Relaxed structures: amorphous Si54B38K8 oxide

A learned potential made each cell by melting and quenching, and DFT then relaxed it at 0 K.

A cell of the glass, with its volume free (B15K3O64Si20), relaxed in r2SCAN+rVV10:
102
Lattice="11.2343 0 0 0 11.2343 0 0 0 11.2343" pbc="T T T"
O 0.531 1.335 0.094
B 7.191 5.834 0.072
O 1.15 6.576 0.185
O 3.238 5.426 0.253
O 5.852 5.779 0.454
O 4.26 9.994 0.527
O 9.201 1.021 0.646
O 1.78 9.073 0.729
B 2.068 5.781 0.84
O 7.973 6.657 0.815
B 8.156 8.067 0.755
Si 10.701 1.349 1.353
Si 3.089 9.564 1.547
O 10.577 2.954 1.681
O 8.177 8.808 1.832
O 1.854 5.465 2.141
K 10.749 9.148 2.14
O 3.587 8.252 2.399
O 2.654 10.738 2.502
O 10.877 0.377 2.557
K 8.146 0.05 2.911
O 2.762 1.811 2.893
B 2.88 5.221 3.031
O 10.473 5.251 2.968
K 6.192 7.131 2.995
Si 10.276 3.632 3.095
O 3.522 4.053 3.128
B 3.65 2.719 3.344
B 2.867 7.543 3.334
B 2.555 0.536 3.376
O 8.643 3.491 3.434
O 3.385 6.313 3.71
B 7.905 4.553 3.846
B 9.788 6.079 3.785
O 1.657 7.978 3.771
O 4.813 2.336 3.989
O 6.537 4.464 3.985
O 8.461 5.8 4.105
O 11.154 2.991 4.237
O 10.361 7.208 4.285
O 2.365 0.276 4.691
O 5.167 8.808 4.785
Si 5.637 3.439 4.87
Si 0.48 7.861 4.898
O 0.015 9.402 5.046
O 0.985 4.842 5.323
B 0.504 3.447 5.462
B 5.784 9.547 5.54
O 4.561 4.253 5.748
O 6.662 2.601 5.797
O 1.705 2.66 5.779
Si 1.774 1.092 5.97
O 9.069 10.624 5.956
O 6.486 10.368 6.247
Si 10.67 10.37 6.185
O 0.299 0.473 6.279
O 0.986 7.204 6.273
B 4.341 5.375 6.484
O 10.739 3.346 6.555
Si 1.467 5.666 6.61
O 3.077 5.738 6.846
O 5.429 6.113 6.932
Si 7.89 10.724 7.064
O 2.775 0.779 7.207
Si 6.667 2.191 7.359
O 7.74 0.997 7.569
O 10.739 9.597 7.605
O 5.228 1.569 7.721
O 0.767 5.113 7.983
O 4.213 8.14 7.989
O 2.088 9.198 8.006
Si 11.032 3.778 8.068
O 7.087 3.471 8.245
Si 5.239 6.921 8.336
O 8.03 9.681 8.262
Si 3.836 1.031 8.35
B 3.051 8.45 8.606
Si 0.685 9.677 8.682
O 0.588 2.623 8.932
O 9.633 4.101 8.853
O 6.546 7.653 8.947
O 4.068 10.867 9.178
O 0.907 11.189 9.186
O 4.713 5.77 9.35
Si 8.156 3.812 9.431
O 3.511 2.139 9.514
Si 7.31 8.973 9.533
O 9.797 1.131 9.591
Si 0.187 1.285 9.75
O 2.853 7.922 9.87
O 0.315 8.641 9.888
O 6.317 10.076 10.2
O 7.638 5.091 10.258
O 8.093 2.545 10.45
B 4.492 2.274 10.478
B 8.99 1.54 10.635
Si 4.942 10.822 10.553
O 8.346 8.536 10.662
Si 4.649 5.103 10.813
Si 1.507 8.005 10.768
O 4.889 3.505 10.881
O 5.134 1.155 10.997

A cell of the glass, with its volume free (B15K3O64Si20), relaxed in r2SCAN+rVV10:
102
Lattice="11.4911 0 0 0 11.4911 0 0 0 11.4911" pbc="T T T"
K 6.652 0.87 0.064
O 8.563 10.451 0.139
O 4.119 1.166 0.165
O 10.408 0.863 0.527
B 7.178 4.737 0.708
K 8.413 8.065 0.79
O 3.841 5.557 0.955
O 6.065 4.084 1.229
O 8.141 5.312 1.419
Si 4.777 4.714 1.964
Si 10.481 0.829 2.123
K 2.578 0.886 2.092
O 11.283 2.149 2.638
O 10.06 4.587 2.6
O 11.291 10.951 2.568
O 3.916 3.536 2.705
B 8.774 5.279 2.75
O 9.024 0.799 2.823
O 5.277 5.752 3.126
O 8.972 6.693 3.12
O 6.606 11.487 3.136
O 4.584 10.267 3.245
Si 10.824 3.497 3.476
O 9.561 9.16 3.578
O 7.919 4.62 3.756
Si 10.93 9.982 3.826
B 5.531 11.047 3.832
Si 7.869 0.663 3.934
O 0.7 4.071 4.12
Si 8.697 7.877 4.129
B 3.9 9.452 4.14
O 7.13 8.388 4.157
O 0.602 8.929 4.21
Si 4.048 3.316 4.322
B 5.643 5.358 4.4
O 7.395 2.107 4.471
O 4.16 1.72 4.565
O 4.467 8.292 4.556
O 2.693 9.863 4.579
O 9.832 3.001 4.669
Si 8.269 3.45 4.796
O 5.38 4.077 4.83
O 2.814 3.936 5.119
Si 5.927 7.884 5.132
B 1.577 9.268 5.121
O 10.838 11 5.099
B 1.461 4.054 5.237
O 8.28 11.228 5.202
O 5.399 11.342 5.188
O 6.029 6.284 5.314
B 4.844 1.044 5.57
O 9.08 7.524 5.668
Si 9.596 11.069 6.139
O 8.008 3.904 6.31
O 1.386 9.101 6.447
O 0.965 4.2 6.509
O 6.004 8.533 6.606
O 4.945 1.505 6.821
O 9.602 9.716 7.021
O 9.729 0.829 7.11
Si 9.191 8.155 7.145
O 1.988 2.291 7.497
B 1.512 3.58 7.601
O 4.614 3.944 7.79
B 6.515 8.258 7.842
Si 8.015 3.619 7.881
Si 1.862 9.577 7.928
O 10.225 7.281 8.011
O 7.843 8.122 8.038
O 1.902 11.189 7.958
Si 5.216 2.451 8.103
O 4.036 6.256 8.058
O 3.283 8.866 8.242
O 6.826 2.598 8.275
O 9.407 2.996 8.443
Si 1.612 1.158 8.625
Si 9.972 1.484 8.568
B 4.298 4.997 8.587
O 7.849 5.069 8.58
O 1.613 4.205 8.815
O 0.047 1.448 8.913
Si 4.139 7.671 8.899
O 5.7 8.116 8.929
O 0.84 8.985 9.021
O 4.663 1.733 9.405
O 11.269 5.507 9.567
Si 10.306 6.786 9.551
O 9.182 0.686 9.722
B 1.061 5.089 9.694
B 7.99 5.387 9.901
O 2.397 1.3 10.009
O 4.237 4.814 9.951
B 11.364 9.195 9.964
O 8.905 6.342 10.25
B 3.741 1.4 10.436
O 3.692 7.337 10.432
O 11.035 10.431 10.38
O 10.733 8.069 10.462
O 1.807 5.542 10.749
O 7.194 4.769 10.812
Si 3.394 5.807 10.928
Si 9.727 11.253 10.979

A cell of the glass, with its volume free (B13K3O61Si20), relaxed in r2SCAN+rVV10:
97
Lattice="11.2093 0 0 0 11.2093 0 0 0 11.2093" pbc="T T T"
Si 3.815 7.64 0.013
O 10.816 8.362 0.02
O 4.461 9.108 0.134
Si 2.226 4.224 0.327
O 2.23 7.75 0.443
O 2.51 0.43 0.45
Si 5.514 1.534 0.643
O 1.851 2.697 0.782
B 2.824 1.705 0.853
O 4.576 6.633 1.024
O 6.766 2.437 1.109
K 10.383 2.909 1.115
B 7.761 8.892 1.121
O 5.734 11.206 1.058
O 4.08 2.059 1.238
Si 5.217 9.731 1.439
O 2.936 4.99 1.545
O 6.532 8.806 1.68
O 8.747 9.628 1.716
B 4.158 5.591 1.799
Si 7.224 2.857 2.619
O 7.261 4.478 2.735
O 4.969 5.048 2.736
O 4.3 9.684 2.748
O 8.667 2.306 2.95
B 6.288 5.365 3.056
Si 8.877 9.763 3.326
O 6.027 2.272 3.518
K 0.938 7.607 3.51
O 10.467 10.018 3.53
O 10.714 1.466 3.716
O 6.609 6.487 3.707
O 10.308 3.795 3.844
O 7.872 10.941 3.827
B 9.696 2.51 4.004
O 3.538 7.414 3.984
O 8.42 8.374 4.027
O 1.591 11.133 4.125
Si 4.267 8.788 4.156
Si 11.196 0.074 4.291
O 3.96 1.105 4.545
Si 7.049 7.725 4.62
O 5.839 8.779 4.661
O 0.556 5.456 4.779
Si 5.425 1.694 4.873
B 10.818 4.559 4.904
K 3.08 5.065 4.984
Si 2.879 0.031 5.106
B 7.579 11.182 5.149
O 3.535 9.787 5.244
O 9.109 2.301 5.361
O 6.434 0.611 5.521
O 5.242 2.937 5.899
O 10.832 11.033 5.851
O 7.368 7.234 6.127
O 8.438 10.696 6.1
O 10.211 4.26 6.188
B 9.428 3.173 6.375
O 2.376 0.599 6.545
B 9.668 11.126 6.536
O 6.362 4.88 6.558
B 5.839 3.67 6.89
Si 6.863 6.247 7.28
O 8.926 2.904 7.667
O 9.752 0.429 7.793
O 2.928 2.924 7.759
Si 2.974 1.297 7.853
O 4.539 0.879 7.992
O 3.765 5.413 8
O 5.624 6.882 8.125
O 5.848 3.22 8.183
O 8.071 5.953 8.3
Si 8.737 1.509 8.447
O 7.196 1.009 8.461
O 1.221 4.701 8.518
Si 2.778 4.272 8.617
B 4.437 6.46 8.624
Si 5.757 1.675 8.712
B 9.163 6.463 8.9
O 9.377 7.825 9.022
O 2.078 0.888 9.132
O 1.009 7.112 9.448
O 10.058 5.57 9.454
Si 0.444 5.599 9.608
O 3.89 7.057 9.721
O 9.294 1.471 10
O 1.582 9.681 10.023
O 9.397 10.292 10.109
O 3.158 4.11 10.202
B 9.981 0.302 10.293
O 5.388 1.7 10.265
Si 1.554 0.046 10.395
Si 9.445 8.703 10.383
Si 1.1 8.248 10.596
O 0.037 0.456 10.8
O 0.829 4.958 11.089
O 8.093 8.254 11.172

A cell of the glass, with its volume free (B15K3O64Si20), relaxed in r2SCAN+rVV10:
102
Lattice="11.2421 0 0 0 11.2421 0 0 0 11.2421" pbc="T T T"
O 3.207 9.523 0.045
B 3.82 2.875 0.092
O 7.165 3.814 0.234
Si 1.034 2.781 0.316
O 7.61 6.368 0.438
O 10.393 9.1 0.417
O 7.375 9.539 0.364
B 1.925 9.837 0.435
B 4.241 10.328 0.408
Si 8.38 4.919 0.492
O 0.367 4.221 0.572
O 2.623 2.852 0.731
B 5.907 4.083 0.699
B 10.853 7.862 0.701
O 4.953 3.121 0.803
B 6.366 6.45 1
O 7.225 0.843 1.079
O 5.548 5.348 1.111
O 0.339 1.658 1.246
O 5.882 7.612 1.497
O 5.058 10.043 1.471
Si 6.4 9.125 1.586
O 0.426 7.705 1.845
O 1.688 9.73 1.799
O 8.886 4.77 2.033
B 0.845 8.87 2.443
Si 7.098 1.24 2.642
Si 0.123 1.697 2.899
O 7.455 2.781 2.94
O 7.218 9.382 2.948
K 1.546 4.865 3.047
O 10.08 2.68 3.145
Si 8.823 3.644 3.182
O 10.867 0.193 3.309
B 8.236 10.168 3.419
K 3.046 0.206 3.464
O 8.139 0.291 3.458
O 5.688 0.959 3.456
O 1.405 2.223 3.627
O 0.419 9.226 3.697
B 10.632 10.158 3.65
O 9.387 9.606 3.865
O 8.736 4.385 4.614
B 5.903 0.611 4.793
O 5.913 10.523 5.124
O 2.645 9.335 5.338
O 4.744 7.451 5.35
O 6.146 1.533 5.739
O 2.658 4.212 5.735
O 6.994 5.987 5.697
O 1.604 0.114 5.809
O 2.269 6.808 5.806
O 6.998 8.601 5.939
B 3.515 3.18 5.971
Si 7.998 4.757 5.99
Si 3.34 8.008 5.964
B 1.637 10.008 6.043
O 3.082 1.894 6.081
B 6.028 2.836 6.094
O 4.845 3.507 6.057
B 6.603 9.887 6.134
Si 6.147 7.25 6.185
B 1.863 1.316 6.405
O 7.157 3.475 6.532
O 0.374 5.143 6.463
Si 1.965 5.401 6.568
O 0.761 9.416 6.889
O 9.071 5.067 7.153
O 6.903 10.496 7.314
O 1.059 1.841 7.39
O 10.466 7.311 7.384
Si 10.517 5.701 7.535
O 3.7 8.532 7.462
O 5.804 7.098 7.78
O 2.556 5.515 8.062
Si 0.141 8.468 8.069
O 4.972 0.565 8.472
Si 4.72 7.996 8.611
Si 6.137 10.702 8.71
O 1.414 7.791 8.809
Si 1 1.244 8.922
O 11.041 5.231 8.968
O 2.464 0.536 9.072
O 10.443 9.207 9.129
O 10.973 0.332 9.191
K 8.994 2.432 9.151
O 5.476 9.298 9.248
Si 2.325 6.55 9.328
Si 3.904 0.987 9.609
O 3.845 7.126 9.655
O 7.163 0.12 9.762
O 0.901 2.489 9.968
O 3.932 2.563 9.983
Si 10.673 10.267 10.385
Si 11.147 5.35 10.64
O 1.606 5.842 10.555
O 9.502 4.615 10.662
O 1.049 10.342 10.814
O 4.388 0.287 11.012
O 9.407 11.208 10.999
O 10.554 6.761 11.223
Si 7.836 11.037 11.21

A cell of the glass, with its volume free (B13K3O61Si20), relaxed in r2SCAN+rVV10:
97
Lattice="11.3552 0 0 0 11.3552 0 0 0 11.3552" pbc="T T T"
O 8.516 7.886 0.247
O 3.081 6.47 0.255
Si 4.203 7.629 0.411
B 2.635 5.213 0.529
O 5.578 6.969 0.968
O 11.238 10.871 1.225
Si 7.768 1.43 1.343
O 9.33 1.218 1.513
K 2.76 2.105 1.481
B 0.975 10.115 1.501
O 2.193 10.767 1.475
O 1.955 4.807 1.637
O 3.709 8.619 1.575
O 7.032 0.082 1.818
Si 8.896 7.693 1.799
O 0.949 8.786 1.814
O 10.356 7.017 1.951
O 4.698 11.105 1.951
Si 10.631 0.655 2.242
O 7.224 2.681 2.196
Si 3.469 10.058 2.199
B 5.988 10.676 2.208
Si 6.215 6.49 2.379
O 7.816 6.676 2.416
O 0.315 1.867 2.479
O 8.934 9.124 2.545
O 5.921 4.92 2.608
B 1.233 5.103 2.796
Si 0.229 7.685 2.784
O 6.181 9.437 2.751
O 1.17 6.449 3.193
Si 6.604 3.638 3.312
O 0.69 4.113 3.498
B 0.083 2.789 3.637
O 5.617 7.314 3.643
O 10.272 11.155 3.594
O 9.992 2.932 3.807
B 5.773 8.672 3.841
O 3.186 9.895 3.777
Si 9.743 9.646 3.857
O 10.979 8.568 4.032
O 5.407 2.903 4.083
O 2.88 2.198 4.194
O 7.696 4.072 4.432
B 1.827 1.502 4.799
O 0.6 2.031 4.808
O 4.69 0.505 4.883
Si 4.336 2.087 4.941
Si 9.16 3.595 4.986
O 5.524 9.252 4.999
O 8.758 9.641 5.123
Si 3.518 10.748 5.122
O 2.12 0.259 5.37
O 9.886 4.892 5.643
O 8.851 2.582 6.244
O 4.272 2.719 6.409
O 3.823 9.91 6.471
Si 8.296 10.192 6.581
O 0.493 4.055 6.741
K 5.885 4.886 6.704
B 10.79 4.898 6.663
Si 5.458 9.411 6.707
O 6.727 10.528 6.691
O 9.3 0.055 6.938
O 6.191 7.855 6.894
B 0.778 2.792 7.149
Si 9.535 1.602 7.338
O 2.034 2.357 7.318
O 11.118 1.89 7.524
O 8.318 6.366 7.502
B 3.45 2.49 7.607
O 8.542 8.968 7.638
O 10.645 5.756 7.722
Si 7.483 7.749 7.842
K 1.552 11.095 7.909
O 3.791 1.177 8.226
B 9.493 6.227 8.243
O 5.178 9.484 8.394
O 3.771 3.628 8.503
O 8.86 1.808 8.797
O 6.315 1.123 8.994
O 7.149 3.653 9.381
O 7.092 7.613 9.417
Si 4.771 0.925 9.467
Si 7.487 2.066 9.579
O 9.504 6.58 9.565
B 4.721 9.569 9.636
Si 4.088 3.664 10.067
O 4.497 10.841 10.193
B 6.661 4.598 10.26
O 5.315 4.68 10.449
Si 8.142 6.886 10.413
O 4.41 8.449 10.397
O 4.442 2.131 10.566
O 7.508 5.468 10.883
O 2.867 4.178 10.995
O 7.55 1.775 11.15
